Relaxed point defects in TiTa5C2N (Cm)

Each is one defect in a periodic cell, named by the atoms that it adds and removes. Nearby atoms may have rearranged, and its site needn't be the most stable one. Unless it was free, the lattice is the bulk crystal's, which may come from another functional.

Cu in place of one Ti atom (C12CuN6Ta30Ti5), relaxed in r2SCAN:
54
Lattice="0 -9.2642 0 -0.0029 0 9.8148 -8.0121 4.6321 4.8957" pbc="T T T"
C -0.001 -6.183 0.006
C -0.001 -3.081 0.006
Ta -0.86 -7.757 1.218
Ti -0.901 -4.632 1.201
Ta -0.86 -1.507 1.218
Ta -1.786 -6.169 3.646
Ta -1.786 -3.096 3.646
Ta -4.437 -1.526 3.628
Ta -1.776 0 3.648
Ta -4.437 1.526 3.628
Ta -4.496 -4.632 3.681
C -0.007 -6.172 4.905
N -2.674 -4.632 4.911
C -5.336 -3.059 4.883
C -0.007 -3.092 4.905
C -2.68 -1.549 4.909
N -5.349 0 4.91
N -0.011 0 4.921
C -2.68 1.549 4.909
C -5.336 3.059 4.883
Ta -0.9 -7.718 6.146
Ta -3.594 -6.168 6.141
Ti -0.909 -4.632 6.11
Ta -3.594 -3.096 6.141
Ta -6.238 -1.59 6.139
Ta -0.9 -1.546 6.146
Ti -3.585 0 6.104
Ta -6.238 1.59 6.139
Cu -6.064 -4.632 6.392
Ta -7.116 -3.1 8.538
Ta -1.831 0 8.518
Ta -7.116 3.1 8.538
Ta -1.766 -6.18 8.558
Ta -4.435 -4.632 8.575
Ta -1.766 -3.084 8.558
Ta -4.457 -1.544 8.556
Ta -7.121 0 8.552
Ta -4.457 1.544 8.556
N -0.108 0 9.732
N -2.662 -4.632 9.822
C -5.344 -3.085 9.821
C -2.675 -1.546 9.82
N -5.349 0 9.818
C -2.675 1.546 9.82
C -5.344 3.085 9.821
Ti -6.251 -4.632 11.011
Ti -3.574 0 11.017
Ta -3.57 -6.183 11.061
Ta -3.57 -3.082 11.061
Ta -6.244 -1.55 11.051
Ta -6.244 1.55 11.051
Ta -7.114 -3.12 13.47
Ta -7.126 0 13.466
Ta -7.114 3.12 13.47

Cu in place of one Ta atom (C12CuN6Ta29Ti6), relaxed in r2SCAN:
54
Lattice="0 -9.2642 0 -0.0029 0 9.8148 -8.0121 4.6321 4.8957" pbc="T T T"
C -0.007 -6.178 0.004
C -0.007 -3.086 0.004
N -0.007 0 0.015
Ta -0.908 -7.708 1.243
Ti -0.865 -4.632 1.242
Ta -0.908 -1.557 1.243
Ta -4.44 -1.544 3.648
Ta -4.44 1.544 3.648
Ta -1.774 -6.171 3.653
Ta -4.453 -4.632 3.658
Ta -1.774 -3.093 3.653
Ta -1.78 0 3.669
N -2.66 -4.632 4.907
C -5.347 -3.087 4.909
C -2.676 -1.542 4.925
N -5.334 0 4.908
C -2.676 1.542 4.925
C -5.347 3.087 4.909
Ti -6.267 -4.632 6.096
Ti -0.914 -4.632 6.122
Ta -6.23 -1.55 6.144
Ti -3.583 0 6.118
Ta -6.23 1.55 6.144
Ta -0.88 -7.719 6.155
Ta -3.562 -6.177 6.163
Ta -3.562 -3.088 6.163
Ta -0.88 -1.545 6.155
Cu -4.631 -4.632 8.31
Ta -1.822 -6.125 8.583
Ta -7.086 -3.105 8.556
Ta -1.822 -3.139 8.583
Ta -4.451 -1.595 8.559
Ta -7.116 0 8.562
Ta -1.787 0 8.575
Ta -4.451 1.595 8.559
Ta -7.086 3.105 8.556
C -2.681 -7.711 9.818
N -8 -4.632 9.812
C -5.349 -3.069 9.825
C -8.008 -1.551 9.81
C -2.681 -1.553 9.818
N -5.332 0 9.814
C -8.008 1.551 9.81
C -5.349 3.069 9.825
N -2.559 -4.632 9.91
Ta -3.575 -6.143 11.03
Ti -6.195 -4.632 10.97
Ta -3.575 -3.121 11.03
Ti -3.582 0 11.014
Ta -6.245 -1.537 11.07
Ta -6.245 1.537 11.07
Ta -7.115 -3.09 13.453
Ta -7.13 0 13.462
Ta -7.115 3.09 13.453

Cu in place of one C atom (C11CuN6Ta30Ti6), relaxed in r2SCAN:
54
Lattice="0 -9.2642 0 -0.0029 0 9.8148 -8.0121 4.6321 4.8957" pbc="T T T"
Cu -0.019 -6.135 0.084
Ta -0.9 -1.557 1.244
Ta -0.983 -7.863 1.345
Ti -0.997 -4.485 1.31
Ta -4.423 -4.643 3.643
Ta -4.406 1.553 3.632
Ta -1.765 -6.167 3.66
Ta -1.774 -3.074 3.661
Ta -4.446 -1.535 3.665
Ta -1.784 -0.012 3.672
C -2.66 -7.717 4.914
C -5.335 -6.176 4.899
C -0.002 -6.169 4.914
N -2.658 -4.63 4.913
C -5.319 -3.096 4.911
C -2.66 -1.542 4.934
N -5.308 0.01 4.913
C -8.01 1.551 4.896
N -8.002 4.623 4.903
Ta -0.88 -7.712 6.149
Ta -3.575 -6.179 6.145
Ti -6.245 -4.622 6.096
Ti -0.891 -4.632 6.111
Ti -3.531 0.021 6.125
Ta -6.234 1.534 6.126
Ta -3.524 -3.106 6.156
Ta -0.877 -1.545 6.171
Ta -6.057 -1.547 6.254
Ta -1.905 -6.176 8.451
Ta -4.486 -4.612 8.544
Ta -4.471 1.525 8.539
Ta -7.123 3.097 8.532
Ta -7.123 -3.083 8.555
Ta -1.77 -3.106 8.567
Ta -4.427 -1.539 8.562
Ta -7.127 0.003 8.558
Ta -1.776 0.009 8.571
C -5.348 -6.169 9.795
N -2.697 -4.617 9.811
C -5.353 -3.085 9.813
C -2.679 -1.544 9.826
N -5.341 0.001 9.812
C -2.691 1.533 9.812
C -8.01 1.551 9.809
N -8.006 4.628 9.815
Ta -3.556 -6.174 11.026
Ti -6.24 -4.638 11.011
Ta -6.246 -1.542 11.045
Ti -3.605 -0.015 11.023
Ta -6.228 1.563 11.042
Ta -3.6 -3.068 11.067
Ta -7.046 -3.186 13.386
Ta -7.047 0.109 13.365
Ta -7.104 3.096 13.456

Cu in place of one N atom (C12CuN5Ta30Ti6), relaxed in r2SCAN:
54
Lattice="0 -9.2642 0 -0.0029 0 9.8148 -8.0121 4.6321 4.8957" pbc="T T T"
C -0.003 -6.165 0.005
C -0.003 -3.094 0.005
Ti -0.917 -4.629 1.199
Ta -0.986 -7.574 1.351
Ta -0.986 -1.685 1.351
Ta -4.405 -1.52 3.638
Ta -4.405 1.525 3.638
Ta -1.78 -6.15 3.67
Ta -4.463 -4.63 3.671
Ta -1.78 -3.109 3.67
Ta -1.766 0.003 3.666
C -2.662 -7.724 4.918
C -5.313 -6.19 4.906
C -0.001 -6.167 4.915
N -2.658 -4.629 4.941
C -5.313 -3.069 4.906
C -0.001 -3.092 4.915
C -2.662 -1.535 4.918
N -5.323 0.003 4.905
Cu -7.962 -4.63 4.981
Ta -0.882 -7.719 6.148
Ti -0.881 -4.63 6.139
Ta -6.24 -1.557 6.127
Ta -0.882 -1.54 6.148
Ti -3.581 0.002 6.116
Ta -6.24 1.562 6.127
Ta -3.532 -6.194 6.164
Ti -6.049 -4.63 6.232
Ta -3.532 -3.066 6.164
Ta -4.475 -1.551 8.537
Ta -7.147 0.003 8.527
Ta -1.907 0.003 8.477
Ta -4.475 1.557 8.538
Ta -1.768 -6.18 8.564
Ta -4.434 -4.629 8.565
Ta -7.122 -3.088 8.556
Ta -1.768 -3.078 8.564
Ta -7.122 3.093 8.556
N -8.003 -4.629 9.813
N -2.68 -4.629 9.824
C -5.354 -3.089 9.807
C -2.696 -1.551 9.812
N -5.347 0.003 9.791
C -2.696 1.556 9.812
C -5.354 3.094 9.807
Ti -6.252 -4.629 11.004
Ta -6.23 -1.527 11.039
Ti -3.562 0.003 10.993
Ta -6.23 1.532 11.039
Ta -3.608 -6.159 11.06
Ta -3.608 -3.1 11.06
Ta -7.044 -2.98 13.355
Ta -7.044 2.985 13.355
Ta -7.112 0.003 13.463
